Relaxed point defects in Ag2O8Ga3H2Al (Pm)

Each is one defect in a periodic cell, named by the atoms that it adds and removes. Nearby atoms may have rearranged, and its site needn't be the most stable one. Unless it was free, the lattice is the bulk crystal's, which may come from another functional.

Zn in place of one Ga atom (Ag12Al6Ga17H12O48Zn, charge -1), loosely relaxed in r2SCAN+rVV10:
96
Lattice="5.1109 -8.8307 -0.0058 5.1109 8.8307 -0.0058 -1.7357 0 10.6586" pbc="T T T"
Ag 3.828 -4.414 0.007
Ag 3.829 -1.468 0.006
Ag 8.941 -1.474 0.002
Ag 3.816 1.472 -0.005
Ag 8.935 1.472 0.012
Ag 3.829 4.411 0.007
O 6.378 -0.005 2.048
O 6.378 2.953 2.049
O 6.38 -5.896 2.056
O 3.81 -4.418 2.105
O 6.395 -2.96 2.057
O 3.819 -1.485 2.099
O 8.921 -1.465 2.099
O 1.27 0.013 2.062
O 3.816 1.473 2.088
O 8.911 1.474 2.104
O 3.819 4.432 2.1
O 6.395 5.907 2.059
Ga 4.698 -5.889 3.121
Ga 2.093 -4.41 3.068
Ga 4.702 -2.947 3.119
Ga 7.203 -1.474 3.062
Ga 2.11 -1.444 3.098
Ga -0.413 0.005 3.126
Ga 4.674 0.003 3.141
Ga 2.121 1.473 3.125
Ga 7.191 1.473 3.061
Ga 4.674 2.943 3.141
Ga 2.11 4.391 3.098
Ga 4.701 5.894 3.119
O 2.956 -5.886 4.126
O 5.536 -4.418 4.101
O 2.966 -2.948 4.129
O 0.425 -1.468 4.107
O 5.546 -1.478 4.094
O 2.964 -0.006 4.139
O 8.067 0 4.119
O 0.417 1.473 4.108
O 5.544 1.473 4.084
O 2.964 2.951 4.138
O 5.545 4.424 4.094
O 2.966 5.894 4.129
H 2.918 -5.885 5.185
H 2.93 -2.945 5.186
H 8.029 -0.001 5.178
H 2.93 5.889 5.186
H 2.889 -0.046 5.426
H 2.888 2.991 5.431
H 5.572 -4.414 5.546
H 5.588 -1.484 5.538
H 0.445 1.472 5.535
H 5.588 4.429 5.537
H 0.461 -1.472 5.55
H 5.636 1.472 5.58
O 2.895 -5.88 6.61
O 5.569 -4.409 6.592
O 2.893 -2.942 6.611
O 0.458 -1.478 6.597
O 5.592 -1.484 6.584
O 2.836 -0.073 6.558
O 8.006 -0.007 6.603
O 0.452 1.472 6.584
O 5.672 1.472 6.602
O 2.835 3.019 6.558
O 5.591 4.428 6.583
O 2.894 5.886 6.612
Ga 3.782 7.357 7.55
Ga 3.775 -7.36 7.55
Ga 3.781 -4.413 7.55
Al 1.279 -2.938 7.603
Al 6.391 -2.949 7.597
Ga 3.794 -1.474 7.561
Al 1.262 0.01 7.604
Al 6.383 0 7.603
Zn 3.796 1.471 7.568
Al 1.261 2.934 7.605
Al 6.383 2.943 7.602
Ga 3.795 4.418 7.561
O 4.701 -5.882 8.523
O 4.726 -2.961 8.526
O 4.754 -0.084 8.541
O -0.408 -0.005 8.529
O 4.753 3.027 8.54
O 4.726 5.904 8.526
O 2.052 -4.403 8.567
O 2.042 -1.46 8.562
O 7.164 -1.485 8.561
O 1.96 1.472 8.565
O 7.16 1.472 8.58
O 2.042 4.403 8.562
Ag 4.657 -5.891 10.624
Ag 4.665 -2.952 10.624
Ag -0.452 0.006 10.63
Ag 4.658 -0.01 10.619
Ag 4.657 2.955 10.618
Ag 4.665 5.898 10.624
